Relaxed structures from a DFT study of interstitial H in amorphous In-Ga oxide (In:Ga = 1:5)

They can include metastable forms and reference structures, such as a clean host or a free molecule. Learned potentials proposed many of the starting structures, and made any amorphous part.

A periodic cell (Ga60HIn12O108, charge -1), relaxed in r2SCAN:
181
Lattice="12.9408 0 0 0 12.9408 0 0 0 12.9408" pbc="T T T"
In 12.201 8.202 0.15
O 9.585 12.31 0.11
Ga 6.16 5.365 0.214
O 5.999 8.616 0.234
Ga 10.035 1.196 0.383
O 8.294 1.784 0.443
O 5.793 2.033 0.439
O 2.886 2.261 0.403
Ga 7.82 8.316 0.422
Ga 5.108 10.315 0.429
O 8.522 9.976 0.639
In 2.735 0.244 0.827
O 7.557 4.298 0.834
O 1.122 8.487 0.934
O 6.491 11.603 0.877
Ga 5.627 0.269 1.137
O 0.197 3.356 1.108
O 0.024 6.122 1.113
O 11.702 0.574 1.165
Ga 9.402 4.232 1.296
O 10.489 2.761 1.378
O 10.601 8.219 1.408
O 11.819 10.841 1.412
Ga 1.977 3.404 1.532
Ga 1.934 6.79 1.535
O 1.393 11.83 1.459
O 2.83 5.047 1.636
O 8.048 7.083 1.745
Ga 7.058 2.598 1.775
O 5.556 5.966 1.892
In 2.247 9.972 1.851
Ga 12.114 2.181 2.144
In 9.962 10.121 2.132
O 10.408 5.496 2.167
O 4.423 10.439 2.227
Ga 12.714 12.353 2.259
O 4.209 0.176 2.368
O 6.892 0.851 2.551
O 3.08 8.038 2.696
O 0.663 1.131 2.764
Ga 4.34 4.857 2.77
Ga 9.718 7.209 2.794
Ga 12.204 5.859 2.859
O 5.276 3.24 2.972
O 8.374 3.229 3.014
Ga 6.776 6.825 3.096
O 9.671 11.865 3.327
O 2.091 3.215 3.383
O 1.171 6.491 3.404
Ga 4.433 9.027 3.533
Ga 7.955 12.643 3.506
O 6.14 8.437 3.687
O 9.187 8.903 3.66
Ga 4.893 11.909 3.681
O 1.26 9.707 3.759
O 11.272 2.127 3.93
O 11.37 7.211 3.865
O 6.724 11.367 3.921
O 12.659 4.504 4.1
O 12.402 11.883 4.055
Ga 9.479 2.244 4.202
O 8.539 6.258 4.17
Ga 1.62 1.602 4.307
Ga 1.628 4.829 4.354
O 3.469 5.263 4.362
Ga 1.814 8.015 4.364
Ga 4.821 2.194 4.453
O 6.047 5.744 4.517
In 7.494 4.306 4.64
O 4.162 10.51 4.674
In 7.564 9.652 4.792
O 4.859 0.396 4.942
O 8.546 0.82 4.906
Ga 0.998 11.196 4.86
Ga 10.761 11.504 4.935
O 2.033 12.787 4.906
Ga 12.118 3.149 5.251
O 3.49 8.181 5.286
Ga 11.792 8.212 5.322
O 3.221 2.203 5.505
O 6.219 2.862 5.507
O 9.216 3.534 5.469
In 4.507 6.422 5.693
O 0.709 2.3 5.788
O 11.665 10.017 5.764
O 9.062 10.872 5.827
Ga 8.885 6.882 5.872
O 0.534 7.585 5.852
Ga 3.346 0.313 6.179
O 7.474 8.016 6.167
O 1.506 4.88 6.277
O 1.784 10.485 6.32
Ga 3.782 9.944 6.409
O 10.702 12.819 6.366
O 10.385 7.824 6.528
Ga 8.758 12.589 6.494
O 6.922 12.849 6.68
Ga 6.811 1.758 6.816
O 11.382 3.339 6.899
Ga 2.057 3.083 7.032
O 5.844 9.873 6.983
O 3.992 11.793 7.136
O 9.146 5.543 7.152
Ga 0.591 6.229 7.191
Ga 9.569 3.734 7.331
Ga 5.761 11.667 7.528
In 10.468 9.714 7.615
O 4.388 6.478 7.695
O 8.097 2.696 7.819
O 2.612 1.156 7.861
O 3.704 3.549 7.924
Ga 7.162 8.749 7.868
O 3.132 9.077 7.963
Ga 1.507 9.958 8.015
O 11.899 6.196 8.245
H 8.572 7.588 8.245
Ga 10.875 12.869 8.227
O 5.775 1.86 8.323
O 8.448 10.016 8.334
Ga 10.002 6.702 8.414
O 9.003 12.851 8.42
O 12.87 9.226 8.54
Ga 12.094 3.065 8.63
O 0.961 3.413 8.609
Ga 4.515 4.935 8.739
O 1.518 6.791 8.697
Ga 3.246 7.46 8.949
O 11.126 11.21 8.93
O 11.897 1.194 9.003
Ga 4.094 1.928 9.039
O 6.342 4.741 9.137
O 10.428 3.692 9.158
O 1.411 11.383 9.248
O 6.298 11.748 9.248
Ga 2.178 0.068 9.415
Ga 6.943 2.954 9.367
O 6.488 7.831 9.385
Ga 8.109 11.536 9.4
O 10.563 8.32 9.502
O 3.971 0.162 9.849
In 12.726 7.472 9.752
O 9.032 5.88 9.953
Ga 7.188 6.181 9.98
O 3.803 5.91 10.101
In 12.662 10.587 10.266
Ga 1.484 3.112 10.446
O 3.343 2.875 10.505
O 3.51 8.469 10.516
O 1.243 1.165 10.602
O 8.185 2.885 10.745
O 5.763 2.295 10.832
Ga 12.299 1.139 10.887
Ga 9.978 3.2 10.867
O 12.5 3.156 10.883
Ga 9.703 9.216 10.91
Ga 5.311 12.275 10.883
O 8.58 10.66 10.951
In 5.483 8.473 11.121
O 0.665 8.788 11.23
Ga 9.912 6.25 11.525
O 11.76 6.61 11.531
O 5.528 10.536 11.5
O 12.333 12.29 11.492
O 7.116 12.861 11.453
O 10.576 1.585 11.562
O 1.59 4.589 11.651
O 6.563 6.44 11.711
Ga 3.216 5.452 11.784
O 11.211 9.847 11.821
Ga 7.208 1.728 11.898
O 8.987 7.808 11.923
Ga 2.374 8.625 12.014
Ga 4.39 2.632 12.122
O 10.173 4.558 12.284
O 4.638 4.474 12.513
In 12.555 4.678 12.493
O 4.401 12.893 12.547
Ga 7.934 11.508 12.588
O 2.81 6.952 12.746
Ga 11.236 11.552 12.757
O 3.236 9.98 12.908

A periodic cell (Ga60HIn12O108, charge -1), relaxed in HSE06:
181
Lattice="12.9408 0 0 0 12.9408 0 0 0 12.9408" pbc="T T T"
In 12.213 8.189 0.139
O 9.598 12.313 0.089
Ga 6.171 5.358 0.219
O 6.019 8.624 0.198
Ga 10.048 1.197 0.372
O 8.306 1.778 0.426
O 2.894 2.249 0.431
Ga 7.832 8.32 0.416
Ga 5.105 10.306 0.42
O 5.801 2.026 0.454
O 8.546 9.974 0.63
In 2.77 0.235 0.848
O 7.575 4.29 0.829
O 1.112 8.48 0.947
O 6.497 11.581 0.855
Ga 5.651 0.252 1.135
O 0.197 3.354 1.116
O 0.024 6.11 1.113
O 11.697 0.583 1.177
Ga 9.418 4.248 1.263
O 10.479 2.766 1.374
O 10.626 8.217 1.403
O 11.822 10.86 1.401
Ga 1.973 3.396 1.546
Ga 1.93 6.788 1.538
O 1.417 11.847 1.487
O 2.824 5.04 1.649
O 8.047 7.095 1.745
Ga 7.098 2.574 1.758
In 2.244 9.967 1.839
O 5.577 5.939 1.909
Ga 12.1 2.187 2.15
In 9.984 10.111 2.115
O 10.405 5.5 2.165
O 4.417 10.427 2.216
Ga 12.718 12.359 2.262
O 4.243 0.153 2.368
O 6.933 0.826 2.522
O 3.08 8.039 2.694
O 0.632 1.138 2.795
Ga 4.335 4.851 2.774
Ga 9.719 7.21 2.786
Ga 12.201 5.865 2.856
O 5.257 3.24 3.008
O 8.351 3.221 3.03
Ga 6.784 6.824 3.107
O 9.675 11.831 3.328
O 2.076 3.215 3.396
O 1.173 6.496 3.404
Ga 4.434 9.03 3.523
Ga 7.973 12.628 3.504
O 9.194 8.905 3.632
O 6.141 8.437 3.678
Ga 4.903 11.91 3.697
O 1.289 9.718 3.756
O 11.25 2.167 3.932
O 11.366 7.213 3.859
O 6.729 11.367 3.927
O 12.658 4.522 4.105
O 12.407 11.858 4.052
Ga 9.461 2.257 4.219
O 8.526 6.263 4.17
Ga 1.598 1.61 4.325
Ga 1.625 4.837 4.356
O 3.466 5.267 4.364
Ga 1.819 8.021 4.355
Ga 4.804 2.207 4.484
In 7.456 4.293 4.63
O 6.053 5.763 4.55
O 4.173 10.505 4.673
In 7.587 9.646 4.753
O 4.837 0.405 4.944
O 8.562 0.802 4.896
Ga 1.015 11.201 4.853
Ga 10.761 11.495 4.934
O 2.021 12.802 4.92
Ga 12.113 3.167 5.249
O 3.49 8.18 5.281
Ga 11.781 8.202 5.325
O 3.205 2.209 5.526
O 6.207 2.859 5.532
O 9.162 3.532 5.485
In 4.491 6.426 5.689
O 0.695 2.316 5.798
O 0.527 7.585 5.839
O 11.631 10 5.766
O 9.045 10.871 5.82
Ga 8.864 6.88 5.876
Ga 3.334 0.318 6.188
O 7.482 8.051 6.158
O 1.496 4.886 6.278
O 1.785 10.491 6.321
Ga 3.789 9.947 6.412
O 10.696 12.803 6.359
O 10.372 7.819 6.524
Ga 8.749 12.585 6.485
O 6.918 12.868 6.696
Ga 6.802 1.772 6.849
O 11.357 3.339 6.888
Ga 2.052 3.094 7.037
O 5.815 9.878 7.018
O 3.994 11.798 7.13
O 9.148 5.55 7.153
Ga 0.592 6.244 7.186
Ga 9.552 3.743 7.335
Ga 5.757 11.675 7.536
In 10.429 9.713 7.598
O 4.38 6.471 7.686
O 8.09 2.704 7.842
O 2.619 1.15 7.874
O 3.687 3.552 7.949
Ga 7.145 8.762 7.86
O 3.129 9.072 7.958
Ga 1.517 9.967 8.017
O 11.904 6.221 8.237
H 8.568 7.593 8.232
Ga 10.876 12.851 8.212
O 5.766 1.888 8.35
O 8.435 10.018 8.327
Ga 10.008 6.713 8.403
O 9.01 12.832 8.409
Ga 12.084 3.047 8.605
O 0.946 3.398 8.609
O 12.898 9.227 8.561
Ga 4.519 4.938 8.737
O 1.513 6.794 8.694
Ga 3.241 7.454 8.943
O 11.138 11.191 8.897
O 11.877 1.189 8.995
Ga 4.083 1.931 9.053
O 6.342 4.755 9.145
O 10.437 3.692 9.156
O 1.415 11.383 9.253
O 6.303 11.767 9.25
Ga 2.184 0.064 9.42
Ga 6.938 2.974 9.387
O 6.5 7.838 9.389
Ga 8.107 11.533 9.395
O 10.562 8.329 9.494
In 12.73 7.48 9.747
O 3.972 0.165 9.862
O 9.04 5.896 9.947
Ga 7.198 6.189 9.985
O 3.789 5.897 10.093
In 12.662 10.585 10.252
Ga 1.479 3.104 10.443
O 3.336 2.857 10.527
O 3.522 8.444 10.515
O 1.234 1.162 10.585
O 8.196 2.875 10.744
Ga 12.297 1.138 10.873
O 5.77 2.321 10.857
Ga 9.986 3.2 10.861
O 12.507 3.15 10.898
Ga 9.711 9.217 10.909
O 8.583 10.658 10.943
Ga 5.311 12.275 10.89
In 5.489 8.486 11.103
O 0.668 8.783 11.235
Ga 9.932 6.257 11.509
O 11.776 6.612 11.525
O 5.495 10.534 11.485
O 12.326 12.286 11.471
O 7.109 12.859 11.462
O 10.586 1.591 11.559
O 1.593 4.579 11.647
O 6.572 6.428 11.713
Ga 3.214 5.449 11.779
O 11.222 9.847 11.809
Ga 7.211 1.724 11.893
O 9.003 7.807 11.922
Ga 2.378 8.613 12.003
Ga 4.394 2.641 12.142
O 10.184 4.567 12.271
O 4.636 4.481 12.524
In 12.577 4.669 12.492
Ga 7.949 11.507 12.584
O 4.409 12.882 12.56
O 2.788 6.94 12.743
Ga 11.242 11.548 12.741
O 3.23 9.961 12.907

A periodic cell (Ga60HIn12O108, charge -1), relaxed in r2SCAN:
181
Lattice="12.9408 0 0 0 12.9408 0 0 0 12.9408" pbc="T T T"
Ga 6.119 5.292 0.122
O 9.575 12.312 0.106
In 12.168 8.121 0.177
O 6.061 8.594 0.222
Ga 10.044 1.2 0.38
O 8.322 1.84 0.395
O 5.818 2.011 0.398
O 2.887 2.247 0.408
Ga 7.888 8.325 0.426
Ga 5.114 10.271 0.412
O 8.578 9.986 0.634
In 2.743 0.235 0.821
O 6.482 11.565 0.843
O 7.53 4.314 0.863
O 1.104 8.453 0.881
Ga 5.652 0.245 1.108
O 0.241 3.354 1.118
O 12.932 6.1 1.109
O 11.682 0.588 1.202
O 10.53 2.794 1.33
Ga 9.393 4.228 1.282
O 10.589 8.196 1.445
O 11.802 10.851 1.424
O 1.39 11.825 1.444
Ga 1.94 6.768 1.513
Ga 2.022 3.402 1.555
Ga 7.059 2.594 1.749
O 2.832 5.055 1.673
O 5.434 5.994 1.702
O 8.058 7.067 1.739
In 2.214 9.946 1.788
Ga 12.13 2.2 2.143
O 10.383 5.477 2.204
In 9.981 10.115 2.19
O 4.396 10.415 2.195
Ga 12.721 12.366 2.245
O 4.234 0.175 2.34
O 6.952 0.84 2.502
O 3.033 8.02 2.658
O 0.686 1.141 2.751
Ga 4.371 4.907 2.835
O 5.231 3.22 2.903
Ga 12.199 5.827 2.879
Ga 6.653 6.786 2.872
Ga 9.7 7.182 2.855
O 8.405 3.215 2.982
O 2.152 3.223 3.41
O 1.143 6.484 3.401
Ga 4.317 9.059 3.529
O 9.679 11.813 3.494
Ga 7.96 12.638 3.54
O 9.162 8.882 3.637
O 5.946 8.255 3.719
O 1.296 9.704 3.738
Ga 4.893 11.945 3.672
O 6.699 11.363 3.808
O 11.29 2.128 3.924
O 11.35 7.162 3.911
O 12.704 4.467 4.087
O 12.47 11.899 4.063
Ga 9.506 2.275 4.193
O 5.994 5.612 4.204
O 8.522 6.286 4.25
Ga 1.632 1.612 4.297
Ga 4.807 2.241 4.42
Ga 1.695 4.854 4.362
O 3.503 5.399 4.421
Ga 1.801 7.988 4.36
In 7.538 4.336 4.574
In 7.37 9.503 4.666
O 4.137 10.562 4.662
Ga 1.101 11.217 4.796
O 2.113 12.802 4.843
O 4.91 0.447 4.931
O 8.553 0.865 4.921
Ga 10.89 11.574 5.008
Ga 12.149 3.141 5.259
O 3.477 8.226 5.272
Ga 11.733 8.148 5.371
O 3.235 2.216 5.518
O 6.224 2.919 5.459
O 9.238 3.577 5.456
In 4.823 6.628 5.631
O 0.709 2.243 5.797
O 11.648 9.955 5.771
O 0.515 7.564 5.87
Ga 8.683 6.884 5.965
H 8.632 10.366 6.034
Ga 3.372 0.353 6.163
O 9.348 11.038 6.205
O 1.486 4.81 6.272
O 1.758 10.527 6.321
O 10.798 0.031 6.398
Ga 3.72 9.968 6.406
O 6.975 7.353 6.529
O 10.251 7.777 6.634
Ga 8.833 12.819 6.57
Ga 6.754 1.749 6.726
O 6.963 12.827 6.652
O 11.374 3.341 6.896
Ga 2.055 3.049 7.04
O 5.652 9.859 7.045
O 3.986 11.835 7.111
O 9.12 5.551 7.248
Ga 0.688 6.199 7.177
Ga 9.549 3.713 7.322
Ga 5.745 11.693 7.511
O 4.323 6.469 7.61
In 10.575 9.659 7.702
O 8.11 2.6 7.761
Ga 6.915 8.73 7.789
O 2.595 1.143 7.858
O 3.69 3.507 7.943
O 3.051 9.072 7.951
Ga 1.431 9.932 7.985
O 12.014 6.114 8.248
O 5.755 1.806 8.256
O 8.392 9.782 8.292
Ga 10.915 12.84 8.27
Ga 10.208 6.545 8.381
O 12.795 9.185 8.525
O 9.035 12.803 8.477
Ga 12.087 3.048 8.618
O 0.95 3.386 8.617
Ga 4.52 4.938 8.637
O 1.557 6.774 8.702
Ga 3.285 7.455 8.911
O 11.897 1.193 9.033
Ga 4.096 1.899 9.04
O 6.348 4.678 9.045
O 11.129 11.19 9.004
O 10.427 3.705 9.158
O 1.372 11.366 9.213
O 6.331 11.707 9.218
Ga 6.931 2.885 9.309
Ga 8.126 11.383 9.309
Ga 2.178 0.039 9.394
O 6.57 7.793 9.377
O 10.487 8.214 9.431
O 3.981 0.103 9.808
In 12.799 7.428 9.768
O 9.041 5.963 9.86
Ga 7.173 6.099 9.912
O 3.849 5.881 10.048
In 12.7 10.574 10.316
Ga 1.474 3.069 10.442
O 3.319 2.795 10.511
O 3.588 8.435 10.488
O 1.237 1.113 10.604
O 8.172 2.881 10.696
O 5.756 2.235 10.771
Ga 12.3 1.112 10.911
O 12.498 3.117 10.915
Ga 9.97 3.164 10.86
Ga 9.701 9.155 10.88
O 8.595 10.612 10.914
Ga 5.325 12.246 10.866
In 5.555 8.428 11.109
O 0.721 8.787 11.169
O 10.562 1.551 11.546
Ga 9.905 6.224 11.473
O 11.763 6.587 11.496
O 5.538 10.504 11.481
O 12.325 12.264 11.536
O 7.107 12.841 11.461
O 1.579 4.585 11.591
O 6.578 6.37 11.644
Ga 3.22 5.417 11.712
O 11.215 9.783 11.8
Ga 7.213 1.711 11.865
O 9.006 7.775 11.927
Ga 2.418 8.586 11.96
Ga 4.378 2.551 12.097
O 10.137 4.551 12.246
O 4.613 4.402 12.436
In 12.571 4.641 12.494
O 4.4 12.925 12.509
Ga 7.937 11.489 12.561
O 2.795 6.907 12.696
Ga 11.191 11.492 12.748
O 3.242 9.95 12.87

A periodic cell (Ga60HIn12O108, charge -1), relaxed in HSE06:
181
Lattice="12.9408 0 0 0 12.9408 0 0 0 12.9408" pbc="T T T"
Ga 6.139 5.293 0.139
O 9.592 12.308 0.081
In 12.196 8.107 0.15
O 6.072 8.603 0.179
Ga 10.061 1.196 0.366
O 8.336 1.813 0.382
O 5.831 2.002 0.422
O 2.9 2.235 0.443
Ga 7.888 8.319 0.409
Ga 5.114 10.265 0.403
O 8.598 9.975 0.603
In 2.785 0.226 0.848
O 7.56 4.293 0.839
O 6.495 11.545 0.824
O 1.108 8.453 0.887
Ga 5.681 0.227 1.113
O 0.247 3.358 1.133
O 12.937 6.094 1.101
O 11.679 0.599 1.213
Ga 9.415 4.251 1.244
O 10.521 2.8 1.32
O 10.633 8.195 1.414
O 11.808 10.873 1.404
Ga 1.947 6.768 1.521
O 1.417 11.841 1.472
Ga 2.027 3.4 1.576
Ga 7.115 2.563 1.729
O 2.837 5.054 1.695
O 5.489 5.96 1.744
O 8.063 7.062 1.713
In 2.223 9.945 1.782
Ga 12.119 2.209 2.146
In 10.003 10.108 2.149
O 10.385 5.483 2.195
O 4.397 10.394 2.18
Ga 12.727 12.374 2.245
O 4.273 0.143 2.345
O 6.997 0.813 2.483
O 3.035 8.021 2.662
O 0.653 1.148 2.782
Ga 9.708 7.194 2.815
Ga 4.378 4.912 2.86
Ga 12.201 5.841 2.874
Ga 6.707 6.77 2.92
O 5.206 3.222 2.951
O 8.384 3.21 3
O 2.129 3.224 3.429
O 1.141 6.495 3.396
Ga 4.34 9.05 3.517
O 9.688 11.781 3.483
Ga 7.98 12.614 3.537
O 9.169 8.882 3.559
O 5.971 8.26 3.688
O 1.323 9.711 3.733
Ga 4.915 11.939 3.696
O 6.712 11.357 3.825
O 11.269 2.175 3.923
O 11.337 7.164 3.904
O 12.699 4.495 4.096
O 12.47 11.87 4.056
Ga 9.489 2.285 4.207
O 5.977 5.612 4.249
O 8.468 6.302 4.226
Ga 1.606 1.619 4.317
Ga 1.815 7.995 4.349
Ga 1.689 4.863 4.365
O 3.489 5.412 4.431
Ga 4.792 2.246 4.456
In 7.497 4.315 4.575
In 7.41 9.48 4.657
O 4.146 10.549 4.655
Ga 1.109 11.216 4.79
O 4.882 0.449 4.938
O 8.576 0.841 4.909
O 2.089 12.814 4.863
Ga 10.887 11.56 5
Ga 12.143 3.166 5.255
O 3.488 8.221 5.269
Ga 11.718 8.138 5.369
O 3.217 2.218 5.54
O 6.213 2.905 5.492
O 9.185 3.573 5.469
In 4.804 6.62 5.657
O 0.691 2.262 5.809
O 11.622 9.94 5.771
O 0.503 7.564 5.854
Ga 8.625 6.911 5.95
H 8.632 10.354 6.056
Ga 3.355 0.352 6.17
O 9.335 11.037 6.202
O 1.473 4.818 6.277
O 1.758 10.523 6.316
O 10.796 0.012 6.385
Ga 3.725 9.963 6.403
O 6.918 7.27 6.595
O 10.226 7.783 6.623
Ga 8.825 12.808 6.558
O 6.955 12.853 6.672
Ga 6.75 1.767 6.779
O 11.349 3.349 6.883
Ga 2.049 3.06 7.045
O 5.625 9.862 7.085
O 3.984 11.835 7.104
O 9.123 5.569 7.222
Ga 0.681 6.215 7.17
Ga 9.531 3.736 7.325
Ga 5.739 11.694 7.514
O 4.29 6.453 7.62
In 10.551 9.663 7.689
O 8.101 2.629 7.792
Ga 6.905 8.724 7.763
O 2.599 1.138 7.871
O 3.042 9.062 7.945
O 3.671 3.511 7.969
Ga 1.439 9.939 7.982
O 12.006 6.147 8.23
O 5.749 1.84 8.297
Ga 10.201 6.57 8.348
O 8.379 9.78 8.281
Ga 10.914 12.832 8.251
O 12.809 9.193 8.534
O 9.04 12.789 8.46
Ga 12.076 3.036 8.59
O 0.934 3.375 8.618
Ga 4.511 4.938 8.656
O 1.54 6.779 8.7
Ga 3.266 7.449 8.913
O 11.876 1.194 9.022
O 11.143 11.183 8.971
Ga 4.081 1.902 9.054
O 6.337 4.698 9.072
O 10.438 3.71 9.157
O 1.378 11.363 9.216
O 6.335 11.729 9.215
Ga 6.925 2.916 9.341
Ga 8.121 11.377 9.294
Ga 2.183 0.033 9.399
O 6.575 7.812 9.386
O 10.481 8.23 9.415
O 3.98 0.108 9.823
O 9.042 5.982 9.839
In 12.792 7.441 9.754
Ga 7.174 6.122 9.921
O 3.824 5.873 10.056
In 12.699 10.573 10.298
Ga 1.472 3.065 10.44
O 3.317 2.782 10.536
O 3.584 8.417 10.49
O 1.23 1.114 10.582
O 8.186 2.869 10.701
O 5.765 2.264 10.808
Ga 12.302 1.114 10.894
O 12.508 3.114 10.936
Ga 9.981 3.166 10.853
Ga 9.706 9.16 10.877
O 8.599 10.614 10.897
Ga 5.325 12.249 10.872
In 5.548 8.449 11.087
O 0.717 8.781 11.171
Ga 9.923 6.231 11.441
O 10.575 1.558 11.541
O 11.777 6.592 11.478
O 5.508 10.506 11.466
O 12.326 12.262 11.51
O 7.101 12.839 11.467
O 1.587 4.574 11.598
Ga 3.222 5.414 11.725
O 6.584 6.364 11.653
O 11.225 9.788 11.777
Ga 7.218 1.704 11.864
O 9.021 7.773 11.912
Ga 2.415 8.578 11.962
Ga 4.386 2.564 12.125
O 10.15 4.565 12.226
O 4.618 4.414 12.457
In 12.597 4.633 12.496
Ga 7.953 11.486 12.55
O 4.412 12.916 12.527
O 2.782 6.9 12.701
Ga 11.203 11.49 12.725
O 3.237 9.939 12.867

A periodic cell (Ga60HIn12O108, charge -1), relaxed in r2SCAN:
181
Lattice="12.9408 0 0 0 12.9408 0 0 0 12.9408" pbc="T T T"
Ga 6.126 5.369 0.11
O 6.079 8.618 0.137
O 9.574 12.354 0.055
In 12.19 8.186 0.227
Ga 10.032 1.238 0.377
O 8.297 1.851 0.393
O 5.814 2.034 0.389
O 2.877 2.26 0.435
Ga 7.893 8.365 0.412
Ga 5.124 10.275 0.384
O 8.561 10.029 0.645
In 2.735 0.233 0.79
O 6.481 11.612 0.788
O 7.514 4.36 0.862
O 1.114 8.491 0.969
Ga 5.638 0.274 1.096
O 12.934 6.133 1.137
O 11.663 0.608 1.204
O 0.233 3.379 1.155
O 10.516 2.829 1.329
Ga 9.374 4.263 1.316
O 11.806 10.861 1.405
O 10.572 8.238 1.456
O 1.391 11.846 1.483
Ga 2.022 3.422 1.588
Ga 1.951 6.801 1.555
O 2.847 5.075 1.695
O 5.42 6.119 1.667
Ga 7.03 2.632 1.756
O 8.06 7.141 1.766
In 2.258 9.982 1.849
Ga 12.105 2.217 2.161
O 10.374 5.522 2.221
In 9.965 10.156 2.175
O 4.47 10.412 2.173
O 4.222 0.163 2.312
Ga 12.697 12.377 2.268
O 6.915 0.867 2.502
O 3.1 8.057 2.68
O 0.63 1.148 2.797
Ga 4.42 4.971 2.831
O 5.223 3.251 2.904
Ga 12.2 5.861 2.889
Ga 6.614 6.943 2.867
Ga 9.7 7.235 2.874
O 8.383 3.264 2.986
O 9.679 11.935 3.315
O 2.11 3.232 3.439
O 1.176 6.512 3.418
Ga 7.962 12.692 3.525
Ga 4.418 9.088 3.55
O 9.197 8.947 3.703
Ga 4.901 11.971 3.661
O 6.132 8.468 3.767
O 1.245 9.704 3.762
O 11.255 2.201 3.94
O 11.384 7.225 3.911
O 6.715 11.408 3.896
O 12.694 4.53 4.123
O 5.995 5.69 4.114
O 12.388 11.865 4.06
Ga 9.47 2.325 4.222
Ga 1.593 1.616 4.33
O 8.595 6.337 4.31
Ga 4.791 2.284 4.443
Ga 1.691 4.869 4.391
O 3.512 5.379 4.438
Ga 1.849 8.018 4.356
In 7.518 4.428 4.571
O 4.029 10.626 4.584
In 7.58 9.718 4.827
Ga 1.018 11.212 4.839
O 4.874 0.473 4.913
O 8.53 0.905 4.926
O 2.041 12.803 4.894
Ga 10.748 11.511 4.954
O 3.49 8.271 5.249
Ga 12.136 3.192 5.273
Ga 11.893 8.174 5.364
O 3.209 2.222 5.532
O 6.227 2.955 5.459
O 9.207 3.655 5.462
In 4.704 6.562 5.728
O 0.669 2.258 5.824
O 11.663 9.983 5.768
O 9.035 10.984 5.76
Ga 9.037 6.977 5.934
O 0.618 7.557 5.912
Ga 3.357 0.336 6.165
O 1.475 4.802 6.302
Ga 3.711 9.982 6.327
O 1.741 10.514 6.347
O 10.732 12.84 6.384
O 7.927 8.338 6.466
Ga 8.784 12.653 6.502
Ga 6.794 1.772 6.719
O 10.598 7.712 6.703
O 5.762 9.857 6.729
O 6.935 12.847 6.654
O 11.348 3.402 6.905
Ga 2.044 3.028 7.06
O 4.005 11.801 7.094
Ga 9.528 3.781 7.323
O 9.098 5.651 7.274
Ga 0.728 6.191 7.255
Ga 6.236 8.053 7.251
Ga 5.775 11.626 7.449
O 3.907 6.277 7.647
H 8.319 9.497 7.704
In 10.862 9.662 7.737
O 2.576 1.111 7.843
O 8.102 2.681 7.767
O 3.162 9.077 7.949
O 3.68 3.439 7.985
Ga 1.546 9.947 8.045
Ga 10.9 12.886 8.241
O 5.787 1.804 8.256
O 12.058 6.034 8.358
Ga 10.269 6.527 8.443
O 8.826 10.001 8.373
O 9.026 12.844 8.434
Ga 12.072 3.131 8.632
O 0.947 3.411 8.634
O 12.89 9.207 8.575
Ga 4.415 4.894 8.735
O 1.512 6.82 8.807
O 11.852 1.265 9.014
O 6.293 4.7 9.025
Ga 3.244 7.443 8.972
O 11.279 11.279 8.999
Ga 4.136 1.892 9.069
O 10.405 3.779 9.172
O 6.502 7.75 9.163
O 6.333 11.588 9.165
Ga 6.919 2.924 9.297
O 1.485 11.341 9.301
Ga 2.184 0.067 9.395
Ga 8.141 11.507 9.366
O 10.582 8.201 9.48
O 4 0.111 9.784
O 9.032 6.011 9.878
Ga 7.158 6.117 9.856
In 12.776 7.451 9.853
O 3.864 5.9 10.154
In 12.766 10.629 10.372
O 3.312 2.802 10.535
Ga 1.471 3.096 10.46
O 3.584 8.466 10.508
O 1.222 1.138 10.582
O 8.148 2.923 10.697
O 5.736 2.261 10.761
Ga 5.327 12.255 10.834
Ga 12.279 1.156 10.887
Ga 9.945 3.213 10.867
O 12.494 3.156 10.925
Ga 9.731 9.197 10.86
O 8.581 10.623 10.921
In 5.6 8.473 10.989
O 0.719 8.82 11.249
O 5.511 10.523 11.448
O 7.131 12.858 11.362
O 10.545 1.597 11.54
Ga 9.89 6.262 11.502
O 1.578 4.594 11.642
O 6.59 6.419 11.592
O 11.751 6.618 11.572
O 12.348 12.325 11.56
Ga 7.2 1.731 11.849
Ga 3.212 5.436 11.801
O 11.224 9.837 11.796
O 9.012 7.832 11.919
Ga 2.439 8.622 11.997
Ga 4.37 2.574 12.116
O 10.114 4.585 12.261
O 4.399 0.034 12.473
O 4.627 4.424 12.482
In 12.562 4.665 12.53
Ga 7.948 11.523 12.546
O 2.777 6.945 12.741
Ga 11.201 11.549 12.753
O 3.232 10.008 12.889
